Relaxed point defects in In3Ga2Al4As9 (Imm2)

Each is one defect in a periodic cell, named by the atoms that it adds and removes. Nearby atoms may have rearranged, and its site needn't be the most stable one. Unless it was free, the lattice is the bulk crystal's, which may come from another functional.

One interstitial As atom (Al12As28Ga6In9, charge +2, atomic moments summing to 0.6 μB), loosely relaxed in r2SCAN:
55
Lattice="12.3126 0 0 0 -12.3249 0 6.1563 -6.1625 -8.7352" pbc="T T T"
Ga 6.209 -14.425 -8.656
Ga 6.237 -10.236 -8.687
Al 14.351 -10.204 -8.713
Al 14.282 -14.467 -8.632
As 10.229 -12.351 -7.49
As 14.346 -12.32 -7.478
As 6.128 -12.324 -7.428
As 10.234 -16.338 -7.288
As 10.294 -8.331 -7.327
As 14.516 -8.264 -7.296
As 6.186 -16.37 -7.161
As 6.189 -8.26 -7.234
As 14.376 -16.374 -7.147
Ga 12.466 -8.322 -6.062
Ga 12.253 -16.317 -5.93
In 12.273 -12.306 -5.874
Al 8.229 -8.295 -5.905
Al 8.269 -16.376 -5.847
In 8.198 -12.318 -5.848
In 16.378 -12.313 -5.824
Al 4.175 -8.248 -5.816
Al 4.133 -4.095 -5.798
As 12.403 -6.173 -4.792
As 4.105 -6.185 -4.513
As 8.215 -6.175 -4.538
As 12.356 -10.132 -4.366
As 4.102 -14.476 -4.325
As 8.212 -14.471 -4.328
As 12.315 -14.458 -4.345
As 4.113 -10.16 -4.308
As 8.204 -10.166 -4.319
As 10.414 -7.426 -4.259
Ga 6.153 -14.399 -2.958
Al 10.266 -14.33 -3
Al 14.376 -10.254 -2.951
Al 10.282 -10.204 -3.003
Al 14.363 -2.093 -2.958
Ga 6.156 -10.271 -2.949
In 14.308 -6.181 -2.906
In 6.1 -6.192 -2.81
In 9.922 -6.072 -2.088
As 2.007 -12.342 -1.683
As 6.147 -12.341 -1.654
As 10.26 -12.275 -1.687
As 6.156 -8.372 -1.378
As 2.013 -8.337 -1.418
As 2.043 -4.005 -1.417
As 6.188 -3.975 -1.396
As 10.294 -3.748 -1.251
As 10.217 -8.501 -1.176
In 4.07 -12.322 -0.089
In 8.205 -12.265 -0.074
In 12.291 -12.287 -0.051
Al 4.073 -8.248 -0.054
Al 4.111 -4.136 -0.068

One interstitial As atom (Al12As28Ga6In9, charge -2, atomic moments summing to 0.5 μB), loosely relaxed in r2SCAN:
55
Lattice="12.3126 0 0 0 -12.3249 0 6.1563 -6.1625 -8.7352" pbc="T T T"
Al 10.366 -10.086 -8.655
As 11.304 -7.741 -8.268
In 9.372 -6.179 -7.978
As 10.343 -12.351 -7.551
As 14.419 -12.36 -7.482
As 6.193 -12.298 -7.453
As 6.1 -8.245 -7.297
As 6.182 -16.278 -7.236
As 14.417 -16.347 -7.232
As 14.514 -8.333 -7.229
As 10.281 -16.183 -7.13
As 10.043 -9.217 -6.329
In 8.304 -12.274 -5.891
In 12.345 -12.283 -5.853
Ga 12.37 -8.192 -5.942
Al 8.071 -8.053 -5.899
Al 4.144 -16.398 -5.834
Ga 12.367 -16.379 -5.832
Al 8.22 -16.298 -5.81
In 4.128 -12.306 -5.814
Al 4.164 -8.262 -5.826
As 12.356 -6.155 -4.56
As 4.144 -6.17 -4.542
As 8.181 -6.07 -4.525
As 4.177 -14.48 -4.297
As 8.255 -14.4 -4.307
As 12.41 -14.443 -4.302
As 4.188 -10.154 -4.279
As 8.22 -10.139 -4.335
As 12.492 -10.129 -4.304
Al 10.34 -10.213 -3.07
Al 10.33 -14.39 -2.962
In 10.278 -6.144 -2.967
Ga 6.245 -10.398 -2.9
Al 2.16 -10.245 -2.907
In 6.179 -6.183 -2.877
In 2.093 -6.108 -2.908
Ga 6.253 -2.057 -2.875
Al 2.137 -2.049 -2.886
As 10.212 -12.282 -1.735
As 2.071 -12.288 -1.627
As 6.013 -12.388 -1.518
As 10.308 -8.32 -1.471
As 6.218 -8.381 -1.432
As 2.121 -8.29 -1.41
As 6.24 -4.056 -1.4
As 10.323 -3.987 -1.428
As 2.152 -3.954 -1.337
In 8.175 -12.349 -0.073
In 12.235 -12.244 -0.115
Ga 0.036 -8.196 -0.051
Al 4.19 -8.263 -0.044
Al 8.262 -8.271 -0.046
Ga 0.056 -4.055 -0.032
Al 8.289 -4.096 -0.026

One interstitial Ga atom (Al12As27Ga7In9, charge +3), relaxed in r2SCAN:
55
Lattice="12.3126 0 0 0 -12.3249 0 6.1563 -6.1625 -8.7352" pbc="T T T"
Ga 6.169 -10.262 -8.72
Al 14.413 -10.272 -8.728
As 14.373 -12.352 -7.471
As 10.257 -12.366 -7.436
As 6.149 -12.334 -7.446
As 14.45 -8.322 -7.252
As 10.297 -16.354 -7.167
As 6.154 -16.323 -7.235
As 14.449 -16.33 -7.234
As 6.162 -8.302 -7.246
As 10.309 -8.295 -7.222
In 12.337 -12.328 -5.861
Al 8.16 -8.34 -5.851
Ga 10.267 -6.166 -5.853
Al 4.148 -16.394 -5.82
Al 8.135 -16.321 -5.824
Ga 12.476 -16.307 -5.828
In 8.181 -12.321 -5.835
In 16.406 -12.325 -5.837
Al 4.149 -8.288 -5.824
Ga 12.472 -8.345 -5.847
As 4.098 -6.185 -4.563
As 8.171 -6.178 -4.555
As 12.367 -6.173 -4.559
As 4.134 -14.476 -4.318
As 8.237 -14.451 -4.291
As 12.348 -14.442 -4.288
As 4.133 -10.186 -4.301
As 8.243 -10.188 -4.293
As 12.346 -10.199 -4.306
Al 2.089 -10.262 -2.954
Ga 6.18 -10.25 -2.957
Ga 6.169 -14.389 -2.95
Al 10.289 -14.39 -2.93
Al 10.296 -10.267 -2.944
Al 2.104 -2.093 -2.946
In 2.166 -6.159 -2.787
In 6.012 -6.149 -2.786
In 10.256 -6.14 -2.759
As 1.961 -12.343 -1.673
As 6.21 -12.324 -1.654
As 10.241 -12.328 -1.644
As 2.062 -8.366 -1.389
As 6.2 -8.354 -1.385
As 10.295 -8.357 -1.413
As 2.062 -3.966 -1.359
As 6.21 -3.952 -1.365
As 10.295 -3.946 -1.367
In 4.081 -12.306 -0.222
Al 4.13 -8.217 -0.073
Al 4.137 -4.177 -0.067
In 8.215 -12.319 -0.006
In 12.26 -12.307 -0.013
Al 8.261 -8.25 -0.017
Ga 0.007 -8.227 -0.004

One interstitial Ga atom (Al12As27Ga7In9, charge +1), relaxed in r2SCAN:
55
Lattice="12.3126 0 0 0 -12.3249 0 6.1563 -6.1625 -8.7352" pbc="T T T"
In 18.454 -18.444 -8.727
Ga 6.166 -14.394 -8.733
Ga 6.207 -10.236 -8.697
Al 14.352 -10.248 -8.724
As 14.348 -12.34 -7.467
As 10.231 -12.362 -7.446
As 6.129 -12.321 -7.435
As 10.285 -8.323 -7.257
As 14.487 -8.283 -7.277
As 6.161 -16.31 -7.188
As 10.254 -16.334 -7.206
As 14.375 -16.316 -7.181
As 6.155 -8.277 -7.211
In 12.295 -12.365 -5.856
Al 8.16 -8.282 -5.857
Ga 12.487 -8.276 -5.948
Al 4.115 -16.411 -5.814
Al 8.217 -16.407 -5.825
Ga 12.303 -16.402 -5.845
In 8.177 -12.354 -5.824
In 16.382 -12.316 -5.822
Al 4.143 -8.24 -5.794
As 4.082 -6.167 -4.522
As 8.18 -6.166 -4.511
As 12.293 -6.176 -4.527
Ga 10.352 -8.138 -4.39
As 4.104 -14.477 -4.307
As 8.215 -14.496 -4.29
As 12.32 -14.491 -4.296
As 4.102 -10.166 -4.293
As 8.179 -10.217 -4.275
As 12.369 -10.213 -4.315
Al 10.267 -14.366 -2.932
Al 2.08 -10.261 -2.901
Ga 6.13 -10.277 -2.906
Al 10.275 -10.299 -2.892
In 2.034 -6.171 -2.887
In 6.114 -6.172 -2.883
Al 2.062 -2.101 -2.917
Ga 6.153 -2.09 -2.921
In 10.211 -5.925 -2.743
As 2.012 -12.352 -1.631
As 6.122 -12.351 -1.615
As 10.246 -12.332 -1.598
As 2.054 -8.332 -1.388
As 6.157 -8.339 -1.385
As 10.261 -8.298 -1.388
As 2.063 -4.006 -1.365
As 6.171 -4.002 -1.376
As 10.28 -3.845 -1.274
In 4.065 -12.305 -0.02
In 8.172 -12.265 -0.019
Al 4.106 -8.264 -0.01
Al 8.202 -8.26 -0.003
Al 4.123 -4.129 -0.006

One interstitial Ga atom (Al12As27Ga7In9, charge +2, atomic moments summing to 0.6 μB), relaxed in r2SCAN:
55
Lattice="12.3126 0 0 0 -12.3249 0 6.1563 -6.1625 -8.7352" pbc="T T T"
Ga 6.173 -10.256 -8.726
Al 14.399 -10.259 -8.726
As 14.37 -12.345 -7.467
As 6.15 -12.334 -7.445
As 10.262 -12.349 -7.447
As 6.166 -16.325 -7.224
As 10.298 -16.334 -7.229
As 14.437 -16.331 -7.221
As 6.163 -8.302 -7.236
As 10.295 -8.331 -7.247
As 14.433 -8.312 -7.24
In 12.328 -12.317 -5.853
Ga 10.267 -6.168 -5.863
Al 4.148 -16.407 -5.819
Al 8.174 -16.359 -5.837
Ga 12.436 -16.335 -5.835
In 8.193 -12.322 -5.839
In 16.407 -12.321 -5.835
Al 4.142 -8.269 -5.823
Al 8.172 -8.321 -5.845
Ga 12.436 -8.314 -5.837
As 4.108 -6.182 -4.547
As 8.158 -6.187 -4.517
As 12.374 -6.169 -4.511
As 4.134 -14.48 -4.321
As 8.242 -14.468 -4.309
As 12.34 -14.449 -4.302
As 4.132 -10.175 -4.301
As 8.243 -10.185 -4.293
As 12.344 -10.187 -4.298
Ga 6.179 -14.405 -2.953
Ga 6.182 -10.245 -2.951
Al 2.093 -2.097 -2.951
Al 2.087 -10.252 -2.947
Al 10.293 -10.26 -2.933
Al 10.287 -2.079 -2.93
In 2.154 -6.159 -2.815
In 6.056 -6.159 -2.808
In 10.255 -6.149 -2.772
As 1.975 -12.342 -1.681
As 6.203 -12.331 -1.664
As 10.248 -12.335 -1.646
As 2.071 -8.351 -1.391
As 10.29 -8.354 -1.393
As 6.199 -8.342 -1.386
As 2.067 -3.97 -1.364
As 6.202 -3.966 -1.371
As 10.286 -3.959 -1.36
In 4.084 -12.319 -0.204
Al 4.142 -8.206 -0.071
Al 4.144 -4.156 -0.054
In 8.212 -12.315 -0.011
In 12.275 -12.309 -0.014
Al 8.252 -8.253 -0.007
Ga 0.017 -8.233 -0.003

One interstitial Al atom (Al13As27Ga6In9, charge +3), relaxed in r2SCAN:
55
Lattice="12.3126 0 0 0 -12.3249 0 6.1563 -6.1625 -8.7352" pbc="T T T"
Al 10.304 -14.413 -8.731
Al 10.317 -10.268 -8.71
Al 14.379 -10.262 -8.714
As 10.277 -12.349 -7.454
As 14.353 -12.347 -7.466
As 6.158 -12.339 -7.404
As 6.197 -16.356 -7.188
As 10.314 -16.336 -7.222
As 14.367 -16.338 -7.224
As 6.196 -8.279 -7.209
As 10.317 -8.315 -7.239
As 14.365 -8.307 -7.24
Al 6.162 -6.143 -5.885
Ga 12.341 -16.38 -5.828
Al 8.331 -16.347 -5.821
Al 16.359 -16.335 -5.829
In 8.245 -12.328 -5.835
In 12.316 -12.319 -5.834
In 16.371 -12.319 -5.833
Al 8.326 -8.333 -5.838
Ga 12.34 -8.274 -5.827
Al 16.365 -8.331 -5.845
As 12.323 -6.172 -4.562
As 4.109 -6.186 -4.547
As 8.227 -6.192 -4.539
As 4.133 -14.46 -4.301
As 8.232 -14.466 -4.297
As 12.348 -14.469 -4.31
As 4.132 -10.184 -4.293
As 8.23 -10.191 -4.293
As 12.346 -10.175 -4.302
Al 10.302 -14.41 -2.958
Al 10.298 -10.264 -2.962
Ga 6.18 -14.384 -2.93
Ga 6.18 -10.263 -2.938
Al 14.387 -10.253 -2.948
Al 14.388 -2.083 -2.947
In 10.38 -6.145 -2.815
In 14.249 -6.14 -2.811
In 6.152 -6.147 -2.74
As 2.094 -12.335 -1.664
As 10.175 -12.34 -1.675
As 6.136 -12.327 -1.634
As 6.188 -8.36 -1.387
As 10.263 -8.357 -1.411
As 2.105 -8.343 -1.397
As 2.118 -3.961 -1.36
As 10.259 -3.958 -1.37
As 6.191 -3.945 -1.363
In 12.288 -12.304 -0.226
Ga 12.337 -8.143 -0.112
Ga 12.342 -4.189 -0.097
In 4.104 -12.321 -0.005
In 8.159 -12.317 -0.011
Al 8.228 -8.252 0

One interstitial In atom (Al12As27Ga6In10, charge +3), loosely relaxed in r2SCAN:
55
Lattice="12.3126 0 0 0 -12.3249 0 6.1563 -6.1625 -8.7352" pbc="T T T"
Ga 6.159 -14.437 -8.731
Ga 6.16 -10.212 -8.726
Al 14.491 -10.152 -8.704
Al 10.157 -10.138 -8.724
As 6.145 -12.334 -7.464
As 10.144 -12.337 -7.43
As 14.469 -12.342 -7.391
As 10.264 -16.35 -7.19
As 14.369 -16.355 -7.185
As 6.17 -16.336 -7.205
As 6.171 -8.3 -7.209
As 10.265 -8.273 -7.192
As 14.373 -8.273 -7.186
Al 16.437 -16.425 -5.861
Al 4.13 -8.238 -5.854
Al 8.209 -16.416 -5.848
Ga 12.314 -16.416 -5.837
Al 8.208 -8.241 -5.844
Ga 12.316 -8.207 -5.829
In 4.24 -12.316 -5.681
In 8.053 -12.314 -5.696
In 12.278 -12.296 -5.648
As 3.994 -6.171 -4.571
As 8.233 -6.169 -4.559
As 12.274 -6.152 -4.532
As 4.093 -14.525 -4.303
As 8.241 -14.509 -4.297
As 12.323 -14.508 -4.297
As 4.087 -10.119 -4.274
As 8.255 -10.132 -4.272
As 12.326 -10.097 -4.271
In 6.109 -6.127 -3.135
Ga 6.167 -14.312 -3.02
Ga 6.173 -10.387 -3.027
Al 2.043 -10.263 -2.891
Al 10.299 -10.266 -2.886
In 10.244 -6.145 -2.902
In 14.294 -6.143 -2.907
Al 10.288 -2.078 -2.903
Al 14.36 -2.08 -2.908
As 2.018 -12.341 -1.636
As 6.14 -12.35 -1.583
As 10.258 -12.341 -1.626
As 6.171 -8.391 -1.428
As 2.015 -8.309 -1.42
As 10.302 -8.313 -1.418
As 2.019 -3.997 -1.393
As 10.299 -3.995 -1.39
As 6.171 -3.919 -1.355
In 6.16 -6.176 -0.066
In 4.04 -12.313 -0.007
In 8.224 -12.314 -0.009
In 12.295 -12.316 -0.003
Al 4.006 -8.354 -0.021
Al 8.326 -8.347 -0.004

One interstitial In atom (Al12As27Ga6In10, charge +1), loosely relaxed in r2SCAN:
55
Lattice="12.3126 0 0 0 -12.3249 0 6.1563 -6.1625 -8.7352" pbc="T T T"
In 18.459 -18.438 -8.723
Ga 6.168 -14.394 -8.734
Ga 6.213 -10.242 -8.7
Al 14.346 -10.249 -8.724
As 14.35 -12.339 -7.473
As 10.234 -12.362 -7.45
As 6.128 -12.322 -7.44
As 10.275 -8.328 -7.291
As 14.51 -8.282 -7.29
As 6.164 -16.305 -7.19
As 10.259 -16.334 -7.202
As 14.381 -16.308 -7.181
As 6.129 -8.279 -7.225
Ga 12.519 -8.274 -5.969
In 12.301 -12.369 -5.861
Al 8.121 -8.296 -5.892
Al 4.12 -16.409 -5.813
Al 8.214 -16.397 -5.829
Ga 12.315 -16.387 -5.848
In 8.175 -12.361 -5.832
In 16.381 -12.311 -5.825
Al 4.14 -8.239 -5.788
As 4.085 -6.167 -4.521
As 8.149 -6.148 -4.526
As 12.323 -6.142 -4.526
In 10.328 -8.141 -4.362
As 4.106 -14.473 -4.309
As 8.213 -14.496 -4.291
As 12.321 -14.487 -4.294
As 4.101 -10.165 -4.293
As 8.159 -10.244 -4.273
As 12.391 -10.24 -4.309
Al 10.265 -14.368 -2.942
Al 10.28 -10.358 -2.858
Al 2.089 -10.266 -2.898
Ga 6.121 -10.29 -2.907
In 2.045 -6.169 -2.881
In 6.112 -6.173 -2.879
Al 2.064 -2.097 -2.918
Ga 6.153 -2.09 -2.919
In 10.206 -5.862 -2.725
As 2.012 -12.351 -1.627
As 6.119 -12.354 -1.612
As 10.239 -12.367 -1.572
As 2.057 -8.333 -1.387
As 6.16 -8.344 -1.389
As 10.262 -8.305 -1.366
As 2.063 -4.003 -1.368
As 6.172 -4.005 -1.379
As 10.279 -3.809 -1.251
In 4.066 -12.303 -0.022
In 8.16 -12.26 -0.009
Al 4.111 -8.267 -0.01
Al 8.204 -8.259 -0.002
Al 4.124 -4.132 -0.018

One interstitial In atom (Al12As27Ga6In10, charge +2, atomic moments summing to 0.6 μB), loosely relaxed in r2SCAN:
55
Lattice="12.3126 0 0 0 -12.3249 0 6.1563 -6.1625 -8.7352" pbc="T T T"
In 6.157 -18.425 -8.731
Ga 6.193 -14.396 -8.733
Ga 6.225 -10.264 -8.705
Al 14.333 -10.261 -8.715
As 10.24 -12.369 -7.457
As 14.353 -12.345 -7.462
As 6.124 -12.331 -7.432
As 6.094 -8.286 -7.256
As 10.266 -8.327 -7.274
As 14.49 -8.289 -7.283
As 6.161 -16.307 -7.188
As 10.261 -16.341 -7.205
As 14.381 -16.312 -7.182
Ga 12.511 -8.265 -5.965
Ga 12.307 -16.381 -5.854
In 12.291 -12.372 -5.864
Al 8.078 -8.297 -5.928
Al 4.116 -16.406 -5.813
Al 8.223 -16.398 -5.839
In 8.19 -12.378 -5.848
In 16.379 -12.318 -5.814
Al 4.127 -8.243 -5.78
As 4.085 -6.163 -4.525
As 8.159 -6.171 -4.529
As 12.32 -6.147 -4.51
In 10.315 -8.113 -4.359
As 4.106 -14.477 -4.307
As 8.212 -14.499 -4.29
As 12.326 -14.486 -4.294
As 4.108 -10.169 -4.292
As 8.192 -10.224 -4.294
As 12.365 -10.217 -4.305
Al 10.269 -14.371 -2.952
Al 2.093 -10.257 -2.891
Ga 6.134 -10.265 -2.902
In 2.063 -6.172 -2.864
In 6.102 -6.173 -2.869
Al 2.067 -2.098 -2.92
Ga 6.15 -2.084 -2.925
Al 10.278 -10.384 -2.838
In 10.204 -5.839 -2.706
As 2.013 -12.351 -1.636
As 10.238 -12.382 -1.562
As 6.129 -12.347 -1.624
As 2.07 -8.333 -1.383
As 6.165 -8.337 -1.386
As 10.275 -8.301 -1.391
As 2.07 -4 -1.367
As 6.17 -3.995 -1.38
As 10.28 -3.795 -1.23
In 4.069 -12.293 -0.032
In 8.151 -12.259 -0.004
Al 4.12 -8.276 -0.008
Al 8.201 -8.258 -0.004
Al 4.127 -4.145 -0.015

Al in place of one As atom (Al13As26Ga6In9, charge -2), relaxed in r2SCAN:
54
Lattice="12.3126 0 0 0 -12.3249 0 6.1563 -6.1625 -8.7352" pbc="T T T"
Ga 6.186 -14.373 -8.68
Al 14.401 -14.403 -8.734
Ga 6.188 -10.269 -8.733
Al 14.396 -10.267 -8.726
In 18.442 -6.157 -8.724
Al 6.074 -12.308 -7.51
As 10.214 -12.334 -7.449
As 14.319 -12.338 -7.426
As 6.169 -16.356 -7.205
As 10.26 -16.322 -7.197
As 14.386 -16.332 -7.187
As 6.171 -8.3 -7.224
As 10.271 -8.312 -7.225
As 14.383 -8.313 -7.214
In 8.034 -12.325 -5.89
In 12.253 -12.304 -5.853
Ga 12.318 -16.406 -5.817
In 4.158 -12.335 -5.848
Al 4.133 -8.275 -5.824
Al 8.212 -8.272 -5.823
Ga 12.322 -8.229 -5.819
Al 4.138 -4.106 -5.81
Al 8.202 -4.097 -5.806
As 4.087 -6.197 -4.525
As 8.214 -6.194 -4.525
As 12.3 -6.161 -4.497
As 4.1 -14.498 -4.304
As 8.216 -14.477 -4.309
As 12.317 -14.46 -4.302
As 4.091 -10.176 -4.283
As 8.233 -10.185 -4.292
As 12.321 -10.157 -4.286
Al 2.076 -10.238 -2.916
Ga 6.169 -10.236 -2.937
Al 10.246 -10.235 -2.923
In 2.043 -6.155 -2.869
In 6.149 -6.16 -2.91
In 10.241 -6.153 -2.851
Al 2.08 -2.093 -2.934
Ga 6.165 -2.103 -2.928
Al 10.235 -2.086 -2.939
As 2.021 -12.339 -1.637
As 6.133 -12.338 -1.627
As 10.243 -12.333 -1.632
As 10.286 -8.356 -1.391
As 2.067 -8.347 -1.397
As 6.187 -8.32 -1.379
As 2.086 -3.959 -1.386
As 6.186 -4.006 -1.363
As 10.268 -3.947 -1.385
In 4.073 -12.31 -0.009
In 8.185 -12.314 -0.009
Al 4.117 -8.235 -0.014
Al 4.124 -4.103 -0.003

In in place of one As atom (Al12As26Ga6In10, charge -2), loosely relaxed in r2SCAN:
54
Lattice="12.3126 0 0 0 -12.3249 0 6.1563 -6.1625 -8.7352" pbc="T T T"
In 18.443 -18.48 -8.73
Ga 6.182 -14.455 -8.733
Al 14.403 -14.406 -8.733
Al 14.397 -10.266 -8.726
In 6.059 -12.307 -7.533
As 10.218 -12.334 -7.449
As 14.306 -12.34 -7.435
As 6.17 -16.378 -7.202
As 10.261 -16.324 -7.196
As 14.386 -16.335 -7.187
As 6.174 -8.273 -7.215
As 10.273 -8.314 -7.222
As 14.383 -8.314 -7.213
In 12.253 -12.306 -5.862
Ga 12.319 -16.406 -5.815
In 8.093 -12.321 -5.831
In 16.385 -12.33 -5.786
Al 4.132 -8.269 -5.823
Al 8.216 -8.269 -5.819
Ga 12.323 -8.233 -5.815
Al 4.137 -4.112 -5.813
Al 8.204 -4.1 -5.806
As 4.082 -6.196 -4.52
As 8.218 -6.192 -4.52
As 12.302 -6.161 -4.497
As 4.099 -14.517 -4.294
As 8.219 -14.491 -4.299
As 12.316 -14.456 -4.304
As 4.09 -10.157 -4.268
As 8.24 -10.169 -4.275
As 12.321 -10.165 -4.287
Al 2.075 -10.237 -2.92
Ga 6.172 -10.236 -2.932
Al 10.25 -10.235 -2.923
In 2.04 -6.152 -2.859
In 6.149 -6.162 -2.91
Al 2.081 -2.089 -2.941
Ga 6.166 -2.109 -2.926
Al 10.235 -2.088 -2.944
In 10.246 -6.153 -2.85
As 2.02 -12.337 -1.643
As 6.135 -12.341 -1.629
As 10.247 -12.335 -1.642
As 2.078 -8.355 -1.407
As 10.275 -8.36 -1.403
As 6.188 -8.32 -1.377
As 6.188 -4.009 -1.361
As 2.099 -3.944 -1.394
As 10.257 -3.941 -1.397
In 4.072 -12.311 -0.011
In 8.191 -12.316 -0.013
Al 4.12 -8.236 -0.012
Al 4.128 -4.104 0
Ga 12.341 -4.017 -0.045

In in place of one As atom (Al12As26Ga6In10, charge -1, atomic moments summing to 0.6 μB), loosely relaxed in r2SCAN:
54
Lattice="12.3126 0 0 0 -12.3249 0 6.1563 -6.1625 -8.7352" pbc="T T T"
Al 10.243 -10.268 -8.724
In 6.132 -12.32 -7.592
As 10.185 -12.341 -7.421
As 14.395 -12.337 -7.444
As 6.175 -16.394 -7.21
As 10.262 -16.329 -7.196
As 14.389 -16.334 -7.19
As 6.167 -8.256 -7.215
As 10.261 -8.317 -7.221
As 14.381 -8.311 -7.21
In 12.282 -12.303 -5.873
Ga 12.321 -16.411 -5.823
Al 8.212 -8.269 -5.823
Al 4.128 -8.233 -5.831
Ga 12.316 -8.233 -5.826
Al 4.14 -4.119 -5.83
Al 8.208 -4.112 -5.813
In 4.086 -12.294 -5.703
In 8.077 -12.338 -5.729
As 4.076 -6.179 -4.507
As 8.202 -6.197 -4.523
As 12.299 -6.166 -4.509
As 4.134 -14.52 -4.297
As 8.216 -14.522 -4.278
As 12.328 -14.454 -4.326
As 8.24 -10.156 -4.26
As 12.333 -10.167 -4.304
As 4.126 -10.116 -4.257
Al 10.253 -14.394 -2.962
Al 10.269 -10.256 -2.934
Al 2.074 -10.249 -2.929
Ga 6.192 -10.226 -2.897
In 2.024 -6.156 -2.869
In 6.146 -6.161 -2.907
In 10.243 -6.16 -2.873
Ga 6.178 -2.111 -2.89
Al 14.385 -2.086 -2.947
As 2.035 -12.341 -1.651
As 6.141 -12.337 -1.615
As 10.25 -12.339 -1.643
As 2.079 -8.36 -1.414
As 10.272 -8.369 -1.43
As 6.183 -8.302 -1.354
As 2.053 -3.958 -1.388
As 10.218 -3.936 -1.437
As 6.155 -4.023 -1.341
Ga 12.245 -3.967 -0.056
In 4.074 -12.316 -0.005
In 8.2 -12.317 -0.009
In 12.296 -12.318 -0.018
Al 8.26 -8.259 -0.006
Ga 12.324 -8.343 -0.034
Al 4.107 -8.242 0.001
Al 8.227 -4.082 -0.001

As in place of one Al atom (Al31As73Ga16In24, charge +2), relaxed in r2SCAN:
144
Lattice="12.3126 0 -11.6469 -12.3126 0 -11.6469 0 12.3249 -11.6469" pbc="T T T"
As -2.053 12.324 -30.732
Ga 0.003 8.244 -29.119
In -4.107 12.324 -29.106
As -0.007 6.152 -27.813
As -4.106 10.164 -27.592
As 0.002 10.178 -27.603
As 4.099 10.172 -27.598
In -2.063 6.173 -26.201
In 2.071 6.23 -26.245
Ga -6.156 10.219 -26.218
Al -2.048 10.244 -26.22
Al 2.049 10.262 -26.225
Ga 6.157 10.265 -26.229
As -10.282 12.304 -24.911
As -6.133 12.298 -24.9
As -2.04 12.319 -24.92
As 2.05 12.322 -24.912
As 6.159 12.318 -24.9
As 10.261 12.32 -24.921
As -2.042 4.01 -24.686
As 2.032 4.02 -24.701
As -6.152 8.317 -24.667
As -2.058 8.327 -24.683
As 2.037 8.339 -24.684
As 6.172 8.337 -24.681
Al 4.105 8.264 -23.362
Al -8.209 8.236 -23.297
Al -4.101 8.246 -23.288
Ga -0.017 8.26 -23.297
Al 8.221 8.26 -23.292
In -8.21 12.268 -23.343
In -4.075 12.306 -23.287
In 4.101 12.306 -23.294
In 12.29 12.306 -23.288
Ga -0.041 4.089 -23.236
As -4.106 6.162 -22.004
As -0.015 6.18 -21.986
As 4.103 6.171 -21.976
As -0.022 2.143 -21.759
As 4.1 10.125 -21.758
As -8.212 10.165 -21.76
As -4.097 10.166 -21.757
As -0.002 10.171 -21.762
As 8.211 10.172 -21.763
Al -2.074 2.081 -20.366
Al 1.993 2.113 -20.361
In -6.159 6.162 -20.386
In -2.079 6.164 -20.364
Al -10.269 10.244 -20.389
Ga -6.15 10.243 -20.391
Al -2.047 10.241 -20.375
Al 2.045 10.238 -20.387
Ga 6.162 10.243 -20.39
Al 10.258 10.241 -20.378
In 1.99 6.148 -20.336
In 6.216 6.148 -20.343
As 2.071 0.012 -19.112
As 2.045 12.32 -19.096
As 6.163 12.32 -19.086
As -6.155 4.002 -18.863
As -10.264 8.324 -18.86
As -6.154 8.32 -18.857
As 2.06 8.322 -18.851
As 6.148 8.321 -18.852
As -2.063 4.005 -18.845
As 2.048 4.005 -18.825
As 6.161 4.006 -18.828
As -2.058 8.319 -18.846
As 10.258 8.32 -18.847
In 0.003 0.014 -17.478
In 4.102 0.012 -17.46
Al -8.207 4.075 -17.5
Al -4.119 4.08 -17.473
Ga -0.021 4.081 -17.454
Al 8.227 4.08 -17.452
Ga -0.005 8.233 -17.47
Al 4.105 8.234 -17.461
Al 8.21 8.238 -17.468
Al -8.21 8.263 -17.492
Al -4.11 8.251 -17.467
In 4.102 12.297 -17.49
Al 4.105 4.08 -17.448
As -8.204 6.163 -16.214
As -4.101 6.157 -16.173
As 0.007 6.159 -16.161
As 4.11 6.16 -16.171
As 8.201 6.162 -16.173
As -8.213 2.147 -15.97
As -4.104 10.179 -15.953
As -4.112 2.173 -15.923
As -0.002 2.155 -15.93
As 4.1 2.158 -15.931
As 8.212 2.158 -15.932
As 0.002 10.163 -15.946
As 4.1 10.163 -15.943
Al -10.228 2.024 -14.577
Ga -6.19 2.009 -14.588
Al -2.054 2.076 -14.551
Ga 6.157 2.076 -14.552
Al 10.264 2.076 -14.554
In -6.174 6.228 -14.595
In -2.046 6.173 -14.552
Al -2.052 10.243 -14.571
Al 2.049 10.221 -14.568
Al 2.049 2.084 -14.547
In 2.058 6.16 -14.544
In 6.157 6.159 -14.544
As -6.145 4.006 -13.059
As -2.073 4.009 -13.038
As 2.047 4.006 -13.026
As 6.162 4.002 -13.027
As -2.055 8.327 -13.033
As 2.051 8.319 -13.024
In 0.004 0.001 -11.644
In 8.212 0.001 -11.643
As -8.211 4.082 -11.649
Al -4.074 4.085 -11.594
Ga -0.006 4.082 -11.644
Al 4.105 4.072 -11.649
Al 8.212 4.079 -11.642
Ga -0.003 8.24 -11.648
As -4.094 6.176 -10.351
As 4.108 6.157 -10.357
As -0.001 6.161 -10.347
As -8.206 2.133 -10.111
As -4.079 2.146 -10.116
As 4.101 2.143 -10.122
As 0.001 2.154 -10.116
As 8.209 2.157 -10.118
As -0.005 10.164 -10.113
Ga -6.089 2.103 -8.713
Al -2.028 2.08 -8.718
Al 2.054 2.078 -8.739
Ga 6.153 2.074 -8.745
In -2.035 6.165 -8.718
In 2.056 6.163 -8.737
As -6.17 0.003 -7.449
As -2.039 -0.001 -7.434
As -2.051 4.005 -7.2
As 2.052 4.003 -7.215
In -4.099 0.015 -5.828
In 0.011 0.001 -5.808
Ga 0.01 4.08 -5.832
As 0.014 2.177 -4.269
